Relaxed surfaces of SrRuO3 (Pnma)

Miller indices refer to the conventional cell with roughly a = 5.5 Å, b = 7.9 Å, c = 5.6 Å. A slab's termination, or an adsorbate's site, needn't be the most stable one. Unless it was free, the lattice is the bulk crystal's, which may come from another functional.

A (010) slab (24 O, 8 Ru and 8 Sr atoms, net moment 15.8 μB), relaxed in r2SCAN with the first 20 atoms held:
40
Lattice="5.5437 0 0 0 5.5789 0 0 0 29.3615" pbc="T T F"
O 2.747 2.985 6.394
O 5.519 5.383 6.394
Sr 0.11 2.851 6.597
Sr 2.882 5.517 6.597
O 1.562 1.219 8.184
O 4.333 1.571 8.184
Ru 0.001 0.011 8.366
Ru 2.772 2.779 8.366
O 1.2 4.002 8.559
O 3.972 4.367 8.559
O 0.024 0.315 10.373
O 2.796 2.475 10.373
Sr 5.416 2.808 10.373
Sr 2.644 5.56 10.373
O 1.224 4.022 12.104
O 3.996 4.346 12.104
Ru 0 0 12.335
Ru 2.772 2.789 12.335
O 1.548 1.233 12.565
O 4.32 1.556 12.565
Sr 2.898 0.026 14.31
Sr 0.126 2.763 14.31
O 2.749 3.112 14.301
O 5.521 5.257 14.301
O 1.537 1.24 16.018
O 4.309 1.55 16.018
Ru 2.772 2.8 16.251
Ru 0 5.568 16.251
O 1.227 4.025 16.512
O 3.999 4.343 16.512
O 0.02 0.378 18.199
O 2.792 2.411 18.199
Sr 5.453 2.824 18.327
Sr 2.681 5.544 18.327
O 1.313 4.168 19.943
O 4.085 4.2 19.943
Ru 5.483 0.048 20.102
Ru 2.711 2.741 20.102
O 1.351 1.389 20.383
O 4.123 1.401 20.383

A (010) slab (24 O, 8 Ru and 8 Sr atoms, net moment 15.8 μB), relaxed in r2SCAN with the first 20 atoms held:
40
Lattice="5.5437 0 0 0 5.5789 0 0 0 29.3615" pbc="T T F"
O 1.357 1.386 6.474
O 4.129 1.403 6.474
Ru 5.487 0.049 6.755
Ru 2.715 2.741 6.755
O 1.316 4.167 6.92
O 4.088 4.202 6.92
Sr 5.455 2.829 8.54
Sr 2.683 5.54 8.54
O 0.026 0.38 8.659
O 2.797 2.409 8.659
O 1.224 4.022 10.373
O 3.996 4.346 10.373
Ru 0 0 10.604
Ru 2.772 2.789 10.604
O 1.548 1.233 10.835
O 4.32 1.556 10.835
Sr 2.9 0.019 12.565
Sr 0.128 2.771 12.565
O 2.748 3.104 12.565
O 5.52 5.264 12.565
O 1.556 1.226 14.317
O 4.328 1.563 14.317
Ru 0.001 0 14.534
Ru 2.773 2.789 14.534
O 1.22 4.018 14.75
O 3.992 4.351 14.75
O 0.017 0.266 16.491
O 2.789 2.524 16.491
Sr 5.422 2.802 16.476
Sr 2.651 5.566 16.476
O 1.187 3.992 18.32
O 3.959 4.376 18.32
Ru 5.541 0.007 18.5
Ru 2.769 2.782 18.5
O 1.567 1.21 18.659
O 4.338 1.579 18.659
Sr 0.101 2.846 20.266
Sr 2.873 5.523 20.266
O 2.748 2.969 20.472
O 5.52 5.399 20.472

A (010) slab with H added as an adsorbate (1 H, 48 O, 16 Ru and 16 Sr atoms, net moment 31 μB), relaxed in r2SCAN with the first 40 atoms held:
81
Lattice="5.5437 5.5789 0 -5.5437 5.5789 0 0 0 29.3615" pbc="T T F"
O -2.796 2.985 6.394
O 2.747 2.985 6.394
O -0.024 5.383 6.394
O -0.024 10.962 6.394
Sr 0.11 2.851 6.597
Sr -2.662 5.517 6.597
Sr 2.882 5.517 6.597
Sr 0.11 8.43 6.597
O -1.21 1.571 8.184
O -3.982 6.797 8.184
O 1.562 6.797 8.184
O -1.21 7.15 8.184
Ru 0.001 0.011 8.366
Ru 0.001 5.589 8.366
Ru -2.771 8.358 8.366
Ru 2.772 8.358 8.366
O 1.2 4.002 8.559
O -1.572 4.367 8.559
O 3.972 4.367 8.559
O 1.2 9.581 8.559
O 0.024 0.315 10.373
Sr -0.128 2.808 10.373
Sr -2.9 5.56 10.373
Sr 2.644 5.56 10.373
O 0.024 5.893 10.373
O -2.748 8.054 10.373
O 2.796 8.054 10.373
Sr -0.128 8.387 10.373
O 1.224 4.022 12.104
O -1.548 4.346 12.104
O 3.996 4.346 12.104
O 1.224 9.601 12.104
Ru 0 0 12.335
Ru -2.772 2.789 12.335
Ru 2.772 2.789 12.335
Ru 0 5.579 12.335
O -1.224 1.556 12.565
O -3.996 6.812 12.565
O 1.548 6.812 12.565
O -1.224 7.135 12.565
Sr 0.124 2.77 14.297
O -2.82 3.121 14.298
O 2.748 3.106 14.296
O -0.025 5.268 14.296
Sr -2.657 5.602 14.308
Sr 2.904 5.609 14.313
Sr 0.127 8.341 14.309
O 0 10.819 14.299
O -1.239 1.54 15.965
O -4.01 6.813 16.046
O 1.535 6.83 16.044
O -1.238 7.13 16.036
Ru 2.768 2.802 16.241
Ru 0 5.571 16.241
Ru -2.768 2.793 16.264
Ru -0.001 11.151 16.264
O 1.239 4.042 16.482
O -1.537 4.335 16.498
O 4.01 4.33 16.504
O 1.25 9.622 16.595
O -0.151 0.434 18.216
O -0.002 5.937 18.201
O 2.968 7.935 18.215
O -2.794 8.01 18.205
Sr -0.07 2.865 18.26
Sr 2.655 5.514 18.296
Sr -2.835 5.57 18.275
Sr -0.168 8.373 18.26
O 1.261 9.67 19.904
O 1.269 4.109 19.983
O -1.498 4.244 19.985
O 4.06 4.262 19.975
Ru -5.51 5.55 20.079
Ru -0.04 5.639 20.12
Ru -2.798 8.325 20.124
Ru 2.663 8.386 20.07
O -4.13 6.887 20.398
O 1.455 6.904 20.356
O -1.34 7.05 20.395
O -1.258 1.554 20.582
H -0.626 2.171 20.984

A (010) slab (48 O, 16 Ru and 16 Sr atoms, net moment 31.8 μB), relaxed in r2SCAN with the first 40 atoms held:
80
Lattice="5.5437 5.5789 0 -5.5437 5.5789 0 0 0 29.3615" pbc="T T F"
O -2.796 2.985 6.394
O 2.747 2.985 6.394
O -0.024 5.383 6.394
O -0.024 10.962 6.394
Sr 0.11 2.851 6.597
Sr -2.662 5.517 6.597
Sr 2.882 5.517 6.597
Sr 0.11 8.43 6.597
O -1.21 1.571 8.184
O -3.982 6.797 8.184
O 1.562 6.797 8.184
O -1.21 7.15 8.184
Ru 0.001 0.011 8.366
Ru 0.001 5.589 8.366
Ru -2.771 8.358 8.366
Ru 2.772 8.358 8.366
O 1.2 4.002 8.559
O -1.572 4.367 8.559
O 3.972 4.367 8.559
O 1.2 9.581 8.559
O 0.024 0.315 10.373
Sr -0.128 2.808 10.373
Sr -2.9 5.56 10.373
Sr 2.644 5.56 10.373
O 0.024 5.893 10.373
O -2.748 8.054 10.373
O 2.796 8.054 10.373
Sr -0.128 8.387 10.373
O 1.224 4.022 12.104
O -1.548 4.346 12.104
O 3.996 4.346 12.104
O 1.224 9.601 12.104
Ru 0 0 12.335
Ru -2.772 2.789 12.335
Ru 2.772 2.789 12.335
Ru 0 5.579 12.335
O -1.224 1.556 12.565
O -3.996 6.812 12.565
O 1.548 6.812 12.565
O -1.224 7.135 12.565
Sr 0.125 2.764 14.31
O -2.797 3.112 14.299
O 2.745 3.109 14.3
O -0.022 5.26 14.301
Sr -2.646 5.606 14.311
Sr 2.897 5.605 14.311
Sr 0.125 8.342 14.311
O -0.023 10.835 14.3
O -1.236 1.549 16.015
O -4.008 6.816 16.019
O 1.537 6.819 16.018
O -1.235 7.129 16.021
Ru -2.773 2.8 16.251
Ru 2.771 2.8 16.251
Ru 0 5.569 16.251
Ru -0.001 11.147 16.25
O 1.226 4.026 16.51
O -1.546 4.344 16.508
O 3.997 4.341 16.507
O 1.226 9.604 16.513
O 0.004 0.377 18.198
O 0.023 5.955 18.197
O -2.771 7.993 18.198
O 2.796 7.991 18.198
Sr -0.09 2.825 18.317
Sr -2.866 5.544 18.32
Sr 2.68 5.543 18.318
Sr -0.094 8.403 18.323
O -1.461 4.204 19.945
O 1.31 4.164 19.945
O 4.081 4.203 19.947
O 1.31 9.743 19.935
Ru 2.714 2.742 20.102
Ru -0.058 5.627 20.1
Ru 5.484 5.627 20.1
Ru 2.716 8.321 20.1
O 1.363 1.379 20.38
O -1.408 6.989 20.385
O 1.366 6.964 20.378
O 4.136 6.986 20.387

A (010) slab with CO added as an adsorbate (1 C, 49 O, 16 Ru and 16 Sr atoms, net moment 30 μB), relaxed in r2SCAN with the first 40 atoms held:
82
Lattice="5.5437 5.5789 0 -5.5437 5.5789 0 0 0 29.3615" pbc="T T F"
O -2.796 2.985 6.394
O 2.747 2.985 6.394
O -0.024 5.383 6.394
O -0.024 10.962 6.394
Sr 0.11 2.851 6.597
Sr -2.662 5.517 6.597
Sr 2.882 5.517 6.597
Sr 0.11 8.43 6.597
O -1.21 1.571 8.184
O -3.982 6.797 8.184
O 1.562 6.797 8.184
O -1.21 7.15 8.184
Ru 0.001 0.011 8.366
Ru 0.001 5.589 8.366
Ru -2.771 8.358 8.366
Ru 2.772 8.358 8.366
O 1.2 4.002 8.559
O -1.572 4.367 8.559
O 3.972 4.367 8.559
O 1.2 9.581 8.559
O 0.024 0.315 10.373
Sr -0.128 2.808 10.373
Sr -2.9 5.56 10.373
Sr 2.644 5.56 10.373
O 0.024 5.893 10.373
O -2.748 8.054 10.373
O 2.796 8.054 10.373
Sr -0.128 8.387 10.373
O 1.224 4.022 12.104
O -1.548 4.346 12.104
O 3.996 4.346 12.104
O 1.224 9.601 12.104
Ru 0 0 12.335
Ru -2.772 2.789 12.335
Ru 2.772 2.789 12.335
Ru 0 5.579 12.335
O -1.224 1.556 12.565
O -3.996 6.812 12.565
O 1.548 6.812 12.565
O -1.224 7.135 12.565
Sr 0.128 2.78 14.312
O -2.815 3.103 14.293
O 2.779 3.106 14.293
O -0.025 5.288 14.288
Sr -2.642 5.601 14.31
Sr 2.89 5.609 14.323
Sr 0.118 8.335 14.317
O -0.026 10.826 14.295
O -1.239 1.55 15.996
O -4.003 6.826 15.988
O 1.533 6.816 16.058
O -1.221 7.141 16.073
Ru -2.773 2.805 16.251
Ru 2.773 2.811 16.25
Ru -0.002 5.587 16.275
Ru 0.003 11.148 16.251
O 1.215 4.035 16.447
O 3.997 4.343 16.526
O -1.553 4.361 16.462
O 1.226 9.597 16.526
O 0.049 0.432 18.184
O -0.004 5.81 18.209
O -2.917 8.006 18.211
O 2.89 7.987 18.209
Sr -0.071 2.881 18.292
Sr 2.638 5.541 18.327
Sr -2.804 5.551 18.32
Sr -0.079 8.304 18.333
O 4.117 4.196 19.877
O 1.316 9.747 19.879
O -1.468 4.148 19.987
O 1.354 4.127 20.002
Ru 5.496 5.617 20.059
Ru -2.831 8.303 20.117
Ru 2.729 8.308 20.108
Ru -0.05 5.545 20.348
O -1.457 7.002 20.313
O 1.375 6.993 20.326
O -4.203 6.917 20.427
O 4.135 6.93 20.399
C -0.063 5.379 22.165
O -0.071 5.264 23.306

A (010) slab with H added as an adsorbate (1 H, 48 O, 16 Ru and 16 Sr atoms, net moment 33 μB), relaxed in r2SCAN with the first 40 atoms held:
81
Lattice="5.5437 5.5789 0 -5.5437 5.5789 0 0 0 29.3615" pbc="T T F"
O -2.796 2.985 6.394
O 2.747 2.985 6.394
O -0.024 5.383 6.394
O -0.024 10.962 6.394
Sr 0.11 2.851 6.597
Sr -2.662 5.517 6.597
Sr 2.882 5.517 6.597
Sr 0.11 8.43 6.597
O -1.21 1.571 8.184
O -3.982 6.797 8.184
O 1.562 6.797 8.184
O -1.21 7.15 8.184
Ru 0.001 0.011 8.366
Ru 0.001 5.589 8.366
Ru -2.771 8.358 8.366
Ru 2.772 8.358 8.366
O 1.2 4.002 8.559
O -1.572 4.367 8.559
O 3.972 4.367 8.559
O 1.2 9.581 8.559
O 0.024 0.315 10.373
Sr -0.128 2.808 10.373
Sr -2.9 5.56 10.373
Sr 2.644 5.56 10.373
O 0.024 5.893 10.373
O -2.748 8.054 10.373
O 2.796 8.054 10.373
Sr -0.128 8.387 10.373
O 1.224 4.022 12.104
O -1.548 4.346 12.104
O 3.996 4.346 12.104
O 1.224 9.601 12.104
Ru 0 0 12.335
Ru -2.772 2.789 12.335
Ru 2.772 2.789 12.335
Ru 0 5.579 12.335
O -1.224 1.556 12.565
O -3.996 6.812 12.565
O 1.548 6.812 12.565
O -1.224 7.135 12.565
Sr 0.135 2.765 14.32
O -2.809 3.095 14.303
O 2.781 3.123 14.307
O -0.024 5.277 14.279
Sr -2.65 5.6 14.3
Sr 2.902 5.609 14.317
Sr 0.114 8.356 14.304
O -0.045 10.836 14.306
O -3.997 6.828 15.98
O 1.538 6.817 16.048
O -1.231 1.554 16.055
O -1.22 7.156 16.058
Ru -0.004 5.598 16.241
Ru -2.775 2.808 16.252
Ru 2.771 2.808 16.277
Ru -5.539 5.582 16.285
O 1.222 4.033 16.473
O -1.557 4.357 16.451
O 1.215 9.604 16.521
O 4.007 4.345 16.605
O -0.022 5.807 18.15
O 0.21 0.456 18.224
O -2.919 7.955 18.235
O 2.786 8.034 18.214
Sr -0.119 2.901 18.304
Sr -2.821 5.507 18.285
Sr 2.575 5.572 18.296
Sr -0.06 8.311 18.315
O 4.031 4.274 19.901
O 1.279 4.086 20.045
O 1.268 9.693 19.987
O -1.511 4.261 20.056
Ru 5.439 5.558 20.068
Ru 2.742 8.308 20.137
Ru -2.744 8.393 20.107
Ru -0.029 5.584 20.29
O -1.314 1.46 20.365
O 1.436 6.876 20.381
O -1.339 7.061 20.398
O -4.02 6.803 20.601
H -3.392 6.181 21.001

A (010) slab (48 O, 16 Ru and 16 Sr atoms, net moment 33.8 μB), relaxed in r2SCAN with the first 40 atoms held:
80
Lattice="5.5437 5.5789 0 -5.5437 5.5789 0 0 0 29.3615" pbc="T T F"
O -2.796 2.985 6.394
O 2.747 2.985 6.394
O -0.024 5.383 6.394
O -0.024 10.962 6.394
Sr 0.11 2.851 6.597
Sr -2.662 5.517 6.597
Sr 2.882 5.517 6.597
Sr 0.11 8.43 6.597
O -1.21 1.571 8.184
O -3.982 6.797 8.184
O 1.562 6.797 8.184
O -1.21 7.15 8.184
Ru 0.001 0.011 8.366
Ru 0.001 5.589 8.366
Ru -2.771 8.358 8.366
Ru 2.772 8.358 8.366
O 1.2 4.002 8.559
O -1.572 4.367 8.559
O 3.972 4.367 8.559
O 1.2 9.581 8.559
O 0.024 0.315 10.373
Sr -0.128 2.808 10.373
Sr -2.9 5.56 10.373
Sr 2.644 5.56 10.373
O 0.024 5.893 10.373
O -2.748 8.054 10.373
O 2.796 8.054 10.373
Sr -0.128 8.387 10.373
O 1.224 4.022 12.104
O -1.548 4.346 12.104
O 3.996 4.346 12.104
O 1.224 9.601 12.104
Ru 0 0 12.335
Ru -2.772 2.789 12.335
Ru 2.772 2.789 12.335
Ru 0 5.579 12.335
O -1.224 1.556 12.565
O -3.996 6.812 12.565
O 1.548 6.812 12.565
O -1.224 7.135 12.565
Sr 0.128 2.769 14.318
O -2.81 3.104 14.308
O 2.764 3.107 14.308
O -0.025 5.272 14.281
Sr -2.646 5.605 14.312
Sr 2.899 5.608 14.319
Sr 0.123 8.353 14.307
O -0.025 10.844 14.309
O -1.232 1.563 16.028
O -3.996 6.816 16.022
O 1.54 6.815 16.035
O -1.217 7.149 16.033
Ru -2.775 2.808 16.262
Ru 2.772 2.808 16.262
Ru 0 5.599 16.252
Ru 0 11.151 16.271
O 1.209 4.02 16.471
O -1.571 4.369 16.474
O 3.983 4.362 16.529
O 1.203 9.591 16.53
O -0.01 5.808 18.145
O 0.035 0.41 18.204
O -2.794 8.013 18.212
O 2.804 8.016 18.212
Sr -0.088 2.875 18.327
Sr -2.826 5.542 18.355
Sr 2.649 5.543 18.362
Sr -0.082 8.325 18.37
O 4.091 4.192 19.933
O 1.316 9.735 19.942
O 1.316 4.147 20.021
O -1.456 4.183 20.028
Ru 2.703 2.733 20.12
Ru 5.488 5.617 20.093
Ru 2.727 8.314 20.122
Ru -0.059 5.58 20.28
O 1.36 1.367 20.404
O 1.347 6.946 20.365
O -1.415 6.975 20.369
O 4.121 6.963 20.392
